Relaxed surfaces of Ta5Si3N (P63/mcm)

Miller indices refer to the conventional cell with roughly a = 7.5 Å, c = 5.4 Å. A slab's termination, or an adsorbate's site, needn't be the most stable one. Unless it was free, the lattice is the bulk crystal's, which may come from another functional.

A (0001) slab (8 N, 24 Si and 40 Ta atoms), relaxed in RPBE:
72
Lattice="7.506 0 0 0 13.0008 0 0 0 25.7833" pbc="T T F"
Ta 3.754 2.14 7.62
Ta 7.501 8.688 7.613
N 3.704 6.493 7.816
Si 1.459 2.638 8.584
Si 5.327 3.845 8.64
Si 1.574 10.425 8.562
Si 4.52 12.924 8.561
Si 0.621 6.462 8.659
Si 5.246 9.2 8.651
Ta 2.911 4.942 8.92
Ta 5.453 6.562 8.921
Ta 2.8 7.995 8.918
Ta 1.873 0.053 9.094
Ta 6.553 1.547 9.107
Ta 6.655 11.399 9.102
Ta 7.503 4.318 9.992
Ta 3.749 10.851 10.005
Ta 3.75 2.151 10.215
Ta 0.003 8.682 10.212
N 0.03 -0.001 10.285
N 3.731 6.5 10.313
Si 5.993 2.658 11.528
Si 2.202 3.857 11.5
Si 6.798 6.481 11.48
Si 2.239 9.162 11.492
Si 5.962 10.364 11.521
Si 3.077 12.98 11.544
Ta 5.74 0.011 11.598
Ta 0.907 1.535 11.594
Ta 4.624 4.942 11.554
Ta 1.955 6.513 11.559
Ta 4.656 8.046 11.561
Ta 0.892 11.458 11.605
Ta 7.498 4.341 12.824
Ta 3.76 10.824 12.832
N 3.749 6.504 12.862
N 0.004 12.998 12.921
Ta 3.761 2.159 12.959
Ta 7.499 8.677 12.951
Ta 6.635 1.559 14.229
Ta 2.846 4.966 14.189
Si 0.676 6.521 14.239
Ta 5.519 6.49 14.185
Ta 2.861 8.043 14.179
Ta 6.603 11.455 14.223
Ta 1.798 12.988 14.224
Si 4.461 0.019 14.303
Si 1.551 2.643 14.283
Si 5.266 3.842 14.255
Si 5.297 9.137 14.262
Si 1.514 10.339 14.292
N 0.022 0.001 15.47
N 3.723 6.501 15.499
Ta 0.003 4.35 15.568
Ta 3.75 10.819 15.571
Ta 3.756 2.182 15.791
Ta 0.004 8.65 15.778
Ta 4.706 4.954 16.676
Ta 1.88 6.448 16.689
Ta 4.604 8.102 16.681
Ta 0.842 1.558 16.863
Ta 0.953 11.506 16.865
Ta 5.806 12.939 16.863
Si 3.132 0.039 17.125
Si 5.932 2.655 17.143
Si 6.013 10.301 17.132
Si 2.294 3.863 17.2
Si 6.739 6.577 17.223
Si 2.179 9.076 17.221
N 0.049 0.007 17.968
Ta -0.001 4.361 18.164
Ta 3.758 10.813 18.17

A (0001) slab with CO added as an adsorbate (1 C, 8 N, 1 O, 24 Si and 40 Ta atoms), relaxed in RPBE with the first 51 atoms held:
74
Lattice="7.506 0 0 0 13.0008 0 0 0 25.7833" pbc="T T F"
Ta 3.754 2.14 6.37
Ta 7.501 8.688 6.363
N 3.704 6.493 6.566
Si 1.459 2.638 7.334
Si 1.574 10.425 7.312
Si 4.52 12.924 7.311
Si 5.327 3.845 7.39
Si 0.621 6.462 7.409
Si 5.246 9.2 7.401
Ta 2.911 4.942 7.67
Ta 5.453 6.562 7.671
Ta 2.8 7.995 7.668
Ta 1.873 0.053 7.844
Ta 6.553 1.547 7.857
Ta 6.655 11.399 7.852
Ta 7.503 4.318 8.742
Ta 3.749 10.851 8.755
N 0.03 -0.001 9.035
Ta 3.75 2.151 8.965
Ta 0.003 8.682 8.962
N 3.731 6.5 9.063
Si 2.202 3.857 10.25
Si 6.798 6.481 10.23
Si 2.239 9.162 10.242
Ta 5.74 0.011 10.348
Ta 0.907 1.535 10.344
Si 5.993 2.658 10.278
Ta 4.624 4.942 10.304
Ta 1.955 6.513 10.309
Ta 4.656 8.046 10.311
Si 5.962 10.364 10.271
Si 3.077 12.98 10.294
Ta 0.892 11.458 10.355
Ta 7.498 4.341 11.574
N 3.749 6.504 11.612
Ta 3.76 10.824 11.582
Ta 3.761 2.159 11.709
Ta 7.499 8.677 11.701
N 0.004 12.998 11.671
Ta 2.846 4.966 12.939
Ta 5.519 6.49 12.935
Ta 2.861 8.043 12.929
Ta 6.635 1.559 12.979
Si 1.551 2.643 13.033
Si 5.266 3.842 13.005
Si 0.676 6.521 12.989
Si 5.297 9.137 13.012
Si 1.514 10.339 13.042
Ta 6.603 11.455 12.973
Ta 1.798 12.988 12.974
Si 4.461 0.019 13.053
N 0.019 0.001 14.226
Ta 0.001 4.35 14.289
N 3.681 6.506 14.277
Ta 3.749 10.834 14.325
Ta 3.771 2.152 14.534
Ta 7.503 8.695 14.524
Ta 4.692 4.92 15.405
Ta 4.607 8.141 15.404
Ta 0.835 1.541 15.609
Ta 1.861 6.427 15.591
Ta 0.957 11.508 15.624
Ta 5.81 12.939 15.626
Si 6.677 6.548 15.718
Si 2.263 3.814 15.779
Si 3.136 0.042 15.911
Si 5.963 2.67 15.855
Si 6.014 10.308 15.908
Si 2.171 9.089 15.966
N 0.043 12.994 16.732
Ta 3.76 10.804 16.926
Ta 0.021 4.432 16.954
C 1.491 6.019 17.577
O 1.061 5.52 18.631

A (0001) slab with CO added as an adsorbate (1 C, 8 N, 1 O, 24 Si and 40 Ta atoms), relaxed in RPBE with the first 51 atoms held:
74
Lattice="7.506 0 0 0 13.0008 0 0 0 25.7833" pbc="T T F"
Ta 3.754 2.14 6.37
Ta 7.501 8.688 6.363
N 3.704 6.493 6.566
Si 1.459 2.638 7.334
Si 1.574 10.425 7.312
Si 4.52 12.924 7.311
Si 5.327 3.845 7.39
Si 0.621 6.462 7.409
Si 5.246 9.2 7.401
Ta 2.911 4.942 7.67
Ta 5.453 6.562 7.671
Ta 2.8 7.995 7.668
Ta 1.873 0.053 7.844
Ta 6.553 1.547 7.857
Ta 6.655 11.399 7.852
Ta 7.503 4.318 8.742
Ta 3.749 10.851 8.755
N 0.03 -0.001 9.035
Ta 3.75 2.151 8.965
Ta 0.003 8.682 8.962
N 3.731 6.5 9.063
Si 2.202 3.857 10.25
Si 6.798 6.481 10.23
Si 2.239 9.162 10.242
Ta 5.74 0.011 10.348
Ta 0.907 1.535 10.344
Si 5.993 2.658 10.278
Ta 4.624 4.942 10.304
Ta 1.955 6.513 10.309
Ta 4.656 8.046 10.311
Si 5.962 10.364 10.271
Si 3.077 12.98 10.294
Ta 0.892 11.458 10.355
Ta 7.498 4.341 11.574
N 3.749 6.504 11.612
Ta 3.76 10.824 11.582
Ta 3.761 2.159 11.709
Ta 7.499 8.677 11.701
N 0.004 12.998 11.671
Ta 2.846 4.966 12.939
Ta 5.519 6.49 12.935
Ta 2.861 8.043 12.929
Ta 6.635 1.559 12.979
Si 1.551 2.643 13.033
Si 5.266 3.842 13.005
Si 0.676 6.521 12.989
Si 5.297 9.137 13.012
Si 1.514 10.339 13.042
Ta 6.603 11.455 12.973
Ta 1.798 12.988 12.974
Si 4.461 0.019 13.053
N 0.032 0.008 14.221
N 3.731 6.503 14.248
Ta 0.004 4.342 14.313
Ta 3.746 10.82 14.318
Ta 3.745 2.184 14.547
Ta 0.01 8.648 14.533
Ta 4.705 4.956 15.422
Ta 1.88 6.462 15.432
Ta 4.606 8.103 15.43
Ta 0.825 1.563 15.625
Ta 0.942 11.511 15.619
Ta 5.795 12.936 15.6
Si 3.117 0.04 15.87
Si 5.915 2.651 15.894
Si 2.298 3.894 15.907
Si 6.01 10.302 15.866
Si 6.739 6.562 15.964
Si 2.185 9.084 15.967
N 0.018 12.998 16.716
Ta 3.762 10.818 16.922
Ta 0.031 4.294 16.976
C 0.934 3.07 18.45
O 1.438 2.433 19.293
